Relaxed surfaces of AuAgSe2 (P42/mmc)

Miller indices refer to the conventional cell with roughly a = 3.9 Å, c = 13.8 Å. A slab's termination, or an adsorbate's site, needn't be the most stable one. Unless it was free, the lattice is the bulk crystal's, which may come from another functional.

A (104) slab (20 Ag, 20 Au and 40 Se atoms), relaxed in r2SCAN with the first 24 atoms held:
80
Lattice="7.8141 0 0 0 20.509 0 0 0 27.0502" pbc="T T F"
Se 0 3.843 12.21
Se 3.907 3.843 12.21
Ag 0 6.45 12.26
Ag 3.907 6.45 12.26
Ag 0 16.704 12.26
Ag 3.907 16.704 12.26
Se 0 19.311 12.311
Se 3.907 19.311 12.311
Au 1.954 10.089 13.525
Au 5.861 10.089 13.525
Se 1.954 12.609 13.475
Se 5.861 12.609 13.475
Au 1.954 20.343 13.525
Au 5.861 20.343 13.525
Se 1.954 7.568 13.576
Se 5.861 7.568 13.576
Se 0 0.866 14.74
Se 3.907 0.866 14.74
Ag 0 3.473 14.79
Ag 3.907 3.473 14.79
Ag 0 13.727 14.79
Ag 3.907 13.727 14.79
Se 0 16.334 14.841
Se 3.907 16.334 14.841
Se 3.835 5.596 6.514
Se 7.736 5.613 6.495
Se 5.759 18.214 7.943
Au 1.872 6.223 7.997
Au 5.799 6.224 8
Ag 3.877 3.623 8.06
Ag 7.765 3.66 8.074
Au 5.242 15.914 8.491
Se 4.884 13.427 8.615
Se 2.488 13.508 8.587
Se 1.967 18.41 8.643
Au 2.338 16.031 8.756
Se 3.83 6.62 9.539
Se 7.734 6.76 9.533
Se 3.917 1.775 9.71
Se 7.808 1.796 9.707
Ag 7.415 18.788 9.771
Ag 4.279 19.107 9.767
Ag 7.163 9.081 10.265
Ag 3.264 8.894 10.364
Au 1.957 2.836 10.945
Au 5.86 2.845 10.946
Au 2.018 12.963 11.027
Se 1.451 10.493 11.079
Se 5.25 10.488 11.122
Au 5.459 13.017 11.051
Se 5.888 15.46 11.093
Se 1.941 15.424 11.254
Se 5.873 4.753 15.797
Se 2.564 9.687 15.928
Se 1.927 4.714 15.958
Au 2.355 7.158 15.999
Au 5.797 7.215 16.023
Se 6.362 9.685 15.971
Au 1.954 17.333 16.103
Au 5.858 17.341 16.105
Ag 4.548 11.282 16.691
Ag 0.652 11.094 16.786
Ag 3.535 1.071 17.283
Ag 0.4 1.39 17.279
Se 0.006 18.382 17.343
Se 3.897 18.402 17.34
Se 0.067 13.412 17.517
Se 3.969 13.554 17.51
Au 5.477 4.147 18.296
Se 5.847 1.768 18.407
Se 2.931 6.749 18.434
Se 5.328 6.67 18.464
Au 2.573 4.263 18.562
Au 2.001 13.952 19.049
Ag 0.042 16.516 18.974
Ag 3.931 16.552 18.989
Se 2.055 1.963 19.107
Au 5.927 13.953 19.052
Se 3.964 14.58 20.535
Se 0.063 14.564 20.553

A (104) slab (10 Ag, 10 Au and 20 Se atoms), relaxed in r2SCAN with the first 16 atoms held:
40
Lattice="3.9071 0 0 0 20.509 0 0 0 28.3658" pbc="T T F"
Au 1.954 2.811 12.311
Au 1.954 13.066 12.311
Se 1.954 15.587 12.26
Se 1.954 10.545 12.361
Se 0 3.843 13.525
Ag 0 6.45 13.576
Ag 0 16.704 13.576
Se 0 19.311 13.626
Au 1.954 10.089 14.841
Se 1.954 12.609 14.79
Au 1.954 20.343 14.841
Se 1.954 7.568 14.891
Se 0 0.866 16.055
Ag 0 3.473 16.106
Ag 0 13.727 16.106
Se 0 16.334 16.156
Se 1.954 1.147 7.243
Se 1.954 16.888 7.532
Au 1.954 19.352 7.822
Se 0 5.217 7.966
Ag 0 2.592 8.18
Au 1.954 5.9 9.41
Se 1.954 13.581 9.858
Au 1.954 16.085 9.874
Se 1.954 18.549 10.155
Se 0 6.595 10.84
Se 0 2.029 10.882
Ag 0 19.996 11.139
Ag 0 8.987 11.608
Au 1.954 6.817 17.272
Se 1.954 9.437 17.298
Se 1.954 4.447 17.588
Au 1.954 16.917 17.699
Ag 0 19.528 17.679
Ag 0 10.968 17.911
Se 0 13.276 18.834
Se 0 17.583 19.249
Au 1.954 13.326 20.466
Ag 0 15.705 20.885
Se 0 13.511 22.093

A (001) slab (4 Ag, 4 Au and 8 Se atoms), relaxed in r2SCAN:
16
Lattice="5.5254 0 0 0 5.5254 0 0 0 27.6807" pbc="T T F"
Ag 0 0 8.585
Se 1.659 1.659 8.947
Se 3.866 3.866 8.947
Au 2.763 0 10.534
Au 0 2.763 10.534
Se 1.436 1.436 12.132
Se 4.089 4.089 12.132
Ag 0 0 13.723
Ag 2.763 2.763 13.957
Se 4.199 1.327 15.549
Se 1.327 4.199 15.549
Au 2.763 0 17.147
Au 0 2.763 17.147
Se 4.422 1.103 18.734
Se 1.103 4.422 18.734
Ag 2.763 2.763 19.096

A (103) slab (16 Ag, 16 Au and 32 Se atoms), relaxed in r2SCAN with the first 24 atoms held:
64
Lattice="7.8141 0 0 0 17.7134 0 0 0 26.1174" pbc="T T F"
Se 0 2.491 10.95
Se 3.907 2.491 10.95
Se 1.954 11.348 10.95
Se 5.861 11.348 10.95
Ag 0 17.617 11.272
Ag 3.907 17.617 11.272
Au 1.954 3.686 12.004
Au 5.861 3.686 12.004
Ag 0 7.468 12.736
Ag 3.907 7.468 12.736
Se 0 4.881 13.059
Se 3.907 4.881 13.059
Se 1.954 13.738 13.059
Se 5.861 13.738 13.059
Au 1.954 11.25 13.469
Au 5.861 11.25 13.469
Se 1.954 8.762 13.879
Se 5.861 8.762 13.879
Se 0 17.619 13.879
Se 3.907 17.619 13.879
Ag 0 15.032 14.201
Ag 3.907 15.032 14.201
Au 1.954 1.101 14.933
Au 5.861 1.101 14.933
Se 1.898 1.178 7.231
Se 5.971 1.179 7.234
Se 0.05 5.202 7.542
Se 3.951 5.113 7.592
Au 1.5 16.616 7.892
Au 6.367 16.617 7.892
Se 1.218 14.065 8.078
Se 6.651 14.068 8.081
Ag 3.933 2.473 8.245
Ag 0.027 2.667 8.233
Au 2.004 6.173 8.803
Au 5.907 6.173 8.796
Se 0.044 7.223 9.994
Se 3.958 7.201 10.01
Ag 3.899 9.684 10.419
Se 1.976 16.277 10.391
Se 5.839 16.274 10.378
Ag 7.806 9.693 10.467
Au 1.739 13.826 10.572
Au 6.108 13.824 10.575
Ag 0.266 5.429 15.623
Ag 3.658 5.438 15.631
Se 0.005 2.33 15.999
Se 3.903 2.335 15.997
Se 1.949 11.121 15.972
Se 5.858 11.056 15.989
Au 5.879 8.521 16.382
Ag 7.779 12.688 16.431
Au 1.951 8.632 16.478
Ag 3.923 12.676 16.459
Se 5.873 6.177 16.873
Se 0.029 15.126 16.933
Se 3.945 15.12 16.932
Se 1.955 6.366 17.278
Ag 0.036 0.725 17.886
Ag 3.908 0.73 17.887
Au 1.99 15.88 18.34
Au 5.892 15.891 18.343
Se 0.038 16.734 19.716
Se 3.937 16.74 19.719
